Relaxed point defects in O9Ca4V2 (P21/c)

Each is one defect in a periodic cell, named by the atoms that it adds and removes. Nearby atoms may have rearranged, and its site needn't be the most stable one. Unless it was free, the lattice is the bulk crystal's, which may come from another functional.

O in place of one V atom (Ca16O37V7, charge +2, atomic moments summing to 0.9 μB), loosely relaxed in r2SCAN:
60
Lattice="9.6254 0 -0.0028 2.9202 7.149 -5.9909 -2.9202 7.149 5.9909" pbc="T T T"
O 3.144 7.211 -5.832
O 9.654 5.539 -4.352
Ca 5.303 6.581 -4.417
V 9.013 7.145 -4.328
Ca 2.099 8.801 -4.065
O 7.361 7.303 -4.033
O 4.404 4.489 -3.488
O 2.694 6.706 -3.105
O 9.741 7.869 -2.93
O 1.395 3.778 -2.486
O 8.066 9.825 -2.191
O 5.248 7.209 -2.145
Ca 10.343 5.907 -1.884
V 3.604 7.268 -1.743
O 8.033 5.207 -1.601
Ca 7.426 7.5 -1.543
O 2.968 8.858 -1.51
Ca 3.66 11.036 -1.495
Ca 3.636 3.864 -1.344
Ca 0.61 1.974 -1.182
V 7.442 3.635 -1.241
O 8.289 12.496 -1.209
Ca 0.646 9.24 -1.149
O 1.399 4.005 -0.965
V 7.522 10.949 -1.026
O 5.847 11.016 -0.887
O 5.819 3.582 -0.736
O 3.026 13.223 -0.637
O 3.126 6.17 -0.532
O 9.49 7.188 -0.101
O 1.238 11.223 -0.111
O 8.388 3.089 0.113
O 6.694 1.023 0.447
O 6.513 8.22 0.531
O 8.133 10.37 0.509
O 1.095 1.116 0.827
O 3.703 10.767 0.933
Ca 9.019 5.081 0.995
O 3.61 3.844 1.242
Ca -0.568 12.352 1.231
V 2.057 10.575 1.278
O 6.73 5.498 1.396
O 1.486 8.964 1.425
Ca 2.25 6.739 1.503
Ca 5.856 10.497 1.526
Ca 6.04 3.289 1.64
V 6.055 7.048 1.686
Ca -0.806 8.474 1.726
O 2.495 3.368 1.796
O 1.58 4.377 2.114
O 4.412 7.01 2.055
O -0.026 6.491 2.726
O 8.096 3.586 2.98
O 6.871 7.585 3.139
O 4.977 9.657 3.531
O 2.337 7.072 3.898
Ca 7.609 5.541 4.056
V 0.679 7.177 4.174
O 0.031 8.757 4.275
Ca 4.48 7.465 4.353

O in place of one V atom (Ca16O37V7, charge -2, atomic moments summing to 0.8 μB), loosely relaxed in r2SCAN:
60
Lattice="9.6254 0 -0.0028 2.9202 7.149 -5.9909 -2.9202 7.149 5.9909" pbc="T T T"
Ca 5.193 6.72 -4.409
V 9.011 7.128 -4.328
Ca 2.051 8.753 -4.147
O 7.374 7.107 -3.931
O 4.379 4.393 -3.551
O 2.883 6.657 -3.162
O 10.889 3.664 -3.002
O 9.913 7.478 -2.887
O 7.99 9.443 -2.344
O 8.18 5.078 -2.038
O 5.317 7.17 -1.991
V 3.636 7.281 -1.756
Ca 0.866 5.581 -1.632
O 2.975 8.875 -1.616
Ca 3.694 3.715 -1.365
Ca 7.529 7.245 -1.375
V 7.522 3.65 -1.315
V 7.521 10.709 -1.291
Ca 3.732 11.06 -1.346
Ca 0.643 9.127 -1.187
Ca 0.823 1.948 -1.007
O 5.912 3.814 -0.797
O 5.896 10.671 -0.838
O 3.035 6.211 -0.588
O 3.073 13.306 -0.536
O 1.485 11.133 -0.229
O 1.635 4.004 -0.104
O 9.5 6.99 -0.081
O 8.541 3.222 0.028
O 9.533 14.119 0.049
O 8.524 10.377 0.09
O 6.568 1.263 0.626
O 6.715 8.432 0.778
O 3.761 3.755 0.917
O 6.688 12.801 1.002
O 1.251 1.472 1.137
O 3.797 10.685 1.052
O 2.391 4.08 1.179
V 2.129 10.501 1.24
O 6.723 5.669 1.31
O 1.521 8.895 1.296
Ca 8.966 12.25 1.326
Ca -0.592 5.102 1.425
Ca 2.3 6.584 1.546
Ca 5.89 3.501 1.627
Ca 5.983 10.619 1.693
O 4.385 7.181 1.845
V 6.059 7.189 1.78
Ca -0.783 8.827 1.898
O 7.863 3.513 2.934
O -0.771 6.842 2.87
O 1.071 5.35 3.018
O 6.498 7.587 3.393
O 4.795 9.562 3.545
O 2.315 7.373 3.852
O 5.111 5.058 4.028
V 0.634 6.993 4.033
Ca 7.446 5.586 4.206
O 0.09 8.729 4.22
Ca 4.449 7.348 4.517

Ca in place of one O atom (Ca17O35V8, charge +2), loosely relaxed in r2SCAN:
60
Lattice="9.6254 0 -0.0028 2.9202 7.149 -5.9909 -2.9202 7.149 5.9909" pbc="T T T"
O 3.123 7.269 -5.825
Ca 5.024 6.647 -4.59
V 8.916 7.155 -4.319
Ca 11.655 8.723 -4.175
O 7.222 7.325 -4.039
O 4.44 4.6 -3.559
O 2.761 6.696 -3.13
Ca 6.217 9.089 -3.033
O 9.799 7.58 -2.9
O 8.241 9.862 -2.449
O 8.148 4.996 -2.092
O 5.249 7.28 -2.096
Ca 10.417 5.601 -1.809
V 3.561 7.215 -1.704
Ca 3.61 3.78 -1.519
V 7.471 3.563 -1.411
O 2.892 8.761 -1.398
Ca 3.599 10.998 -1.391
O 2.866 1.622 -1.35
O 8.257 12.445 -1.331
Ca 10.191 2.013 -1.207
Ca 10.173 9.109 -1.166
O 5.919 10.628 -1.215
V 7.609 10.87 -1.207
O 5.825 3.676 -1.042
Ca 7.37 6.872 -1.02
O 3.078 13.176 -0.588
O 3.078 6.06 -0.544
O 1.21 4.008 -0.195
O 1.328 11.124 -0.162
O 9.46 7.035 -0.065
O 8.281 3.204 0.076
O 8.325 10.217 0.199
O 6.594 1.181 0.581
O 6.358 8.369 0.66
O 6.729 5.709 0.971
O 3.74 10.625 0.999
O 3.803 3.352 1.097
V 2.147 3.776 1.21
Ca 8.932 12.255 1.22
O 6.589 12.774 1.158
Ca -0.604 5.066 1.304
V 2.074 10.581 1.299
Ca 6.114 3.478 1.392
Ca 2.167 6.907 1.564
O 1.38 9.045 1.608
V 5.984 7.095 1.727
Ca 5.942 10.589 1.661
Ca 8.699 8.689 1.87
O 4.364 6.87 2.131
O 1.515 4.638 2.533
O -0.127 6.738 2.836
O 8.098 3.655 2.931
O 8.061 10.755 2.943
O 6.867 7.486 3.159
O 5.028 9.433 3.551
O 2.298 7.278 3.954
Ca -2.017 5.619 4.268
V 0.65 7.246 4.288
Ca 4.449 7.369 4.527

Ca in place of one O atom (Ca17O35V8, charge +1, atomic moments summing to 0.9 μB), loosely relaxed in r2SCAN:
60
Lattice="9.6254 0 -0.0028 2.9202 7.149 -5.9909 -2.9202 7.149 5.9909" pbc="T T T"
O 3.138 7.33 -5.8
Ca 5.015 6.626 -4.575
V 8.911 7.133 -4.314
Ca 2.043 8.725 -4.158
O 7.215 7.276 -4.015
O 4.454 4.576 -3.542
O 2.762 6.664 -3.138
O 10.991 3.612 -2.995
Ca 6.259 9.095 -3.029
O 9.797 7.532 -2.895
O 8.239 9.791 -2.454
O 8.139 5.023 -2.051
O 5.235 7.271 -2.107
Ca 10.425 5.595 -1.792
V 3.546 7.216 -1.721
Ca 3.601 3.788 -1.502
V 7.466 3.571 -1.407
O 2.851 8.748 -1.445
Ca 3.597 10.982 -1.429
O 2.874 1.634 -1.335
O 8.348 12.493 -1.312
Ca 10.197 2.041 -1.223
Ca 10.075 9.166 -1.168
O 5.812 10.52 -1.238
V 7.514 10.95 -1.236
O 5.821 3.673 -1.029
Ca 7.391 6.926 -1.036
O 3.101 13.191 -0.579
O 3.074 6.071 -0.543
O 1.21 4.005 -0.165
O 1.343 11.155 -0.152
O 9.472 7.019 -0.055
O 8.283 3.197 0.074
O 8.287 10.197 0.221
O 6.586 1.177 0.602
O 6.321 8.313 0.629
O 6.743 5.679 1.004
O 3.749 10.614 0.998
O 3.799 3.358 1.074
O 6.572 12.76 1.123
V 2.151 3.797 1.237
Ca 8.911 12.208 1.17
Ca -0.598 5.073 1.301
V 2.085 10.579 1.293
Ca 6.107 3.458 1.454
Ca 2.163 6.916 1.563
O 1.388 9.042 1.569
Ca 5.982 10.536 1.562
V 5.983 7.066 1.73
Ca 8.705 8.714 1.844
O 4.363 6.834 2.146
O 1.543 4.721 2.523
O -0.117 6.761 2.843
O 8.153 3.674 2.932
O 6.879 7.512 3.144
O 5.031 9.454 3.537
O 2.312 7.33 3.963
Ca -2.002 5.63 4.258
V 0.663 7.265 4.295
Ca 4.484 7.365 4.549

V in place of one O atom (Ca16O35V9, charge +1, atomic moments summing to 3.6 μB), loosely relaxed in r2SCAN:
60
Lattice="9.6254 0 -0.0028 2.9202 7.149 -5.9909 -2.9202 7.149 5.9909" pbc="T T T"
Ca 5.03 6.886 -4.395
V 8.921 7.09 -4.309
Ca 11.59 8.706 -4.283
O 7.274 6.963 -4.012
O 4.336 4.629 -3.565
O 2.764 6.868 -3.155
O 10.968 3.703 -3.004
O 9.689 7.566 -2.807
O 7.454 9.496 -2.444
O 5.365 7.44 -2.056
V 5.368 9.376 -2.129
O 8.208 4.993 -1.999
Ca 0.834 5.617 -1.652
V 3.587 7.31 -1.635
Ca 3.565 3.87 -1.504
O 3.341 9.106 -1.541
V 7.457 3.552 -1.417
Ca 7.585 7.164 -1.421
Ca 10.233 2.02 -1.33
V 7.507 10.772 -1.265
O 5.789 3.597 -1.224
Ca 0.837 9.229 -1.226
Ca 3.724 11.425 -1.061
O 5.856 10.743 -0.678
O 2.971 6.047 -0.569
O 2.889 13.519 -0.519
O 1.552 11.186 -0.165
O 9.52 0.051 -0.044
O 9.514 7.034 -0.004
O 8.595 10.3 -0.011
O 8.128 3.189 0.125
O 1.086 3.905 0.117
O 6.478 1.188 0.609
O 6.585 8.405 0.56
O 3.789 3.242 0.731
O 6.615 5.66 0.863
O 6.727 12.79 1.084
Ca 8.864 5.041 1.232
V 2.216 3.351 1.33
O 3.8 10.835 1.253
Ca 8.963 12.295 1.348
Ca 5.94 3.419 1.401
V 2.135 10.626 1.368
O 1.559 9.001 1.464
Ca 2.249 6.743 1.574
V 6.075 7.129 1.586
Ca -0.776 8.583 1.694
Ca 6.032 10.634 1.736
O 4.436 7.117 2.016
O 0.098 6.478 2.786
O 7.796 3.568 2.936
O 1.908 4.01 2.927
O 7.061 7.425 2.996
O 5.159 9.412 3.609
O 5.159 5.092 4.075
O 2.334 7.152 4.053
O -0.037 8.856 4.139
V 0.661 7.296 4.203
Ca 7.456 5.575 4.276
Ca 4.53 7.303 4.581

V in place of one O atom (Ca16O35V9, charge -1), loosely relaxed in r2SCAN:
60
Lattice="9.6254 0 -0.0028 2.9202 7.149 -5.9909 -2.9202 7.149 5.9909" pbc="T T T"
Ca 5.09 6.858 -4.515
V 9.022 7.063 -4.343
Ca 2.107 8.711 -4.236
O 7.371 6.925 -4.106
O 4.316 4.475 -3.405
O 2.842 6.754 -3.266
O 10.882 10.68 -2.964
O 9.777 7.515 -2.815
O 7.422 9.315 -2.519
O 5.431 7.241 -2.208
V 5.406 9.224 -2.223
O 8.221 4.991 -1.986
V 3.665 7.28 -1.804
Ca 0.881 5.541 -1.65
O 3.33 9.033 -1.636
Ca 7.628 7.167 -1.482
O 2.925 1.745 -1.383
V 7.43 10.703 -1.384
Ca 10.226 2.072 -1.253
V 7.474 3.577 -1.332
Ca 3.575 11.272 -1.317
Ca 0.81 9.187 -1.153
Ca 3.607 3.905 -1.133
O 5.832 3.684 -0.948
O 5.677 10.629 -0.879
O 2.992 6.178 -0.609
O 3.046 13.382 -0.551
O 1.389 11.29 -0.094
O 9.55 6.962 -0.021
O 8.484 10.209 -0.05
O 8.297 3.187 0.132
O 1.303 3.779 0.096
O 6.549 8.295 0.502
O 6.589 1.176 0.592
O 6.777 12.742 1.027
O 6.761 5.588 1.122
O 3.869 3.71 1.153
O 3.734 10.79 1.171
Ca -0.532 5.022 1.306
O 1.438 9.002 1.346
Ca 8.996 12.153 1.274
V 2.07 10.618 1.374
Ca 2.182 6.803 1.525
Ca 6.035 3.396 1.558
V 6.041 7.076 1.606
Ca 5.95 10.591 1.613
V 2.252 3.496 1.698
Ca 8.717 8.65 1.664
O 4.387 7.064 1.943
O 1.488 4.815 2.595
O -0.211 6.796 2.853
O 7.953 10.719 2.903
O 6.842 7.561 3.064
O 4.997 9.448 3.612
O 2.307 7.34 3.925
O 5.206 5.035 3.99
Ca 7.459 5.647 4.215
V 0.645 7.355 4.25
Ca 4.536 7.259 4.492
O 6.676 7.193 5.914

V in place of one Ca atom (Ca15O36V9, charge +3), loosely relaxed in r2SCAN:
60
Lattice="9.6254 0 -0.0028 2.9202 7.149 -5.9909 -2.9202 7.149 5.9909" pbc="T T T"
Ca 5.145 6.758 -4.42
Ca 2.18 8.68 -4.265
V 9.004 7.223 -4.215
O 7.329 7.213 -4.026
O 4.302 4.288 -3.528
O 2.794 6.67 -3.244
O 9.693 7.48 -2.618
O 8.045 9.578 -2.409
O 8.093 5.106 -2.055
O 5.175 7.118 -2.066
Ca 10.461 5.438 -1.811
V 3.51 7.275 -1.798
O 2.886 8.882 -1.673
Ca 7.342 7.362 -1.648
Ca 3.673 11.053 -1.376
Ca 3.825 3.916 -1.293
Ca 10.246 9.345 -1.296
V 7.509 10.777 -1.297
Ca 0.627 2.035 -1.159
V 7.581 3.763 -1.148
O 5.858 10.81 -0.924
O 5.968 3.888 -0.655
O 2.924 6.192 -0.613
O 3.048 13.357 -0.539
O 1.698 3.854 -0.341
O 1.403 11.245 -0.212
O 8.419 10.314 0.105
O 8.611 3.576 0.333
O -0.091 6.03 0.34
O 6.699 8.235 0.482
O 6.685 1.37 0.802
O 3.684 10.517 1.035
O 1.31 8.852 1.11
O 6.706 12.907 1.136
V 2.107 3.435 1.248
V 2.011 10.457 1.209
Ca 8.956 12.288 1.155
O 3.761 3.708 1.276
O 1.559 1.825 1.437
O 7.112 5.618 1.457
Ca 2.282 6.737 1.513
V -0.7 5.052 1.588
Ca 5.876 10.721 1.644
Ca 5.968 3.522 1.669
V 6.184 7.141 1.668
O 4.529 7.007 1.904
Ca -0.911 8.917 1.957
O 1.148 4.557 2.238
O -0.31 6.575 2.833
O -1.365 3.851 2.899
O 7.811 10.732 2.906
O 6.884 7.745 3.107
O 2.284 7.093 3.848
O 5.01 9.534 3.929
O 5.269 5.123 4.177
V 0.636 7.228 4.189
Ca 7.495 5.796 4.304
O 0.072 8.841 4.318
Ca 4.48 7.306 4.624
O 6.547 7.18 5.926

V in place of one Ca atom (Ca15O36V9, charge +2, atomic moments summing to 1 μB), loosely relaxed in r2SCAN:
60
Lattice="9.6254 0 -0.0028 2.9202 7.149 -5.9909 -2.9202 7.149 5.9909" pbc="T T T"
Ca 5.143 6.763 -4.405
Ca 2.176 8.707 -4.27
V 9.007 7.213 -4.205
O 7.331 7.213 -3.999
O 4.314 4.324 -3.529
O 2.821 6.696 -3.25
O 9.712 7.473 -2.614
O 8.048 9.569 -2.405
O 8.077 5.09 -2.079
O 5.186 7.123 -2.036
Ca 10.424 5.427 -1.753
V 3.516 7.284 -1.787
O 2.899 8.892 -1.653
Ca 7.366 7.325 -1.598
Ca 3.675 11.075 -1.396
Ca 3.808 3.911 -1.297
Ca 10.254 9.369 -1.315
V 7.513 10.765 -1.29
Ca 0.607 2.039 -1.165
V 7.568 3.727 -1.181
O 5.861 10.801 -0.913
O 5.948 3.808 -0.697
O 2.914 6.198 -0.613
O 3.061 13.368 -0.513
O 1.699 3.846 -0.335
O 1.404 11.259 -0.212
O 8.44 10.315 0.106
O 8.613 3.516 0.246
O -0.08 6.107 0.347
O 6.708 8.244 0.491
O 6.684 1.352 0.806
O 3.685 10.539 1.03
O 1.31 8.879 1.131
O 6.693 12.894 1.14
O 3.785 3.658 1.246
V 2.013 10.48 1.212
Ca 8.945 12.296 1.171
V 2.123 3.425 1.253
O 6.999 5.608 1.385
O 1.553 1.819 1.454
Ca 2.234 6.732 1.527
Ca 5.991 3.527 1.646
V -0.671 5.06 1.577
V 6.161 7.126 1.658
Ca 5.872 10.706 1.671
O 4.495 7.022 1.899
Ca -0.928 8.885 1.956
O 1.237 4.552 2.272
O -1.388 3.85 2.907
O -0.267 6.601 2.87
O 7.826 10.743 2.901
O 6.869 7.719 3.115
O 2.297 7.142 3.868
O 5.004 9.521 3.851
O 5.259 5.115 4.182
V 0.645 7.253 4.217
Ca 7.5 5.791 4.275
O 0.054 8.863 4.333
Ca 4.502 7.313 4.581
O 6.544 7.178 5.924
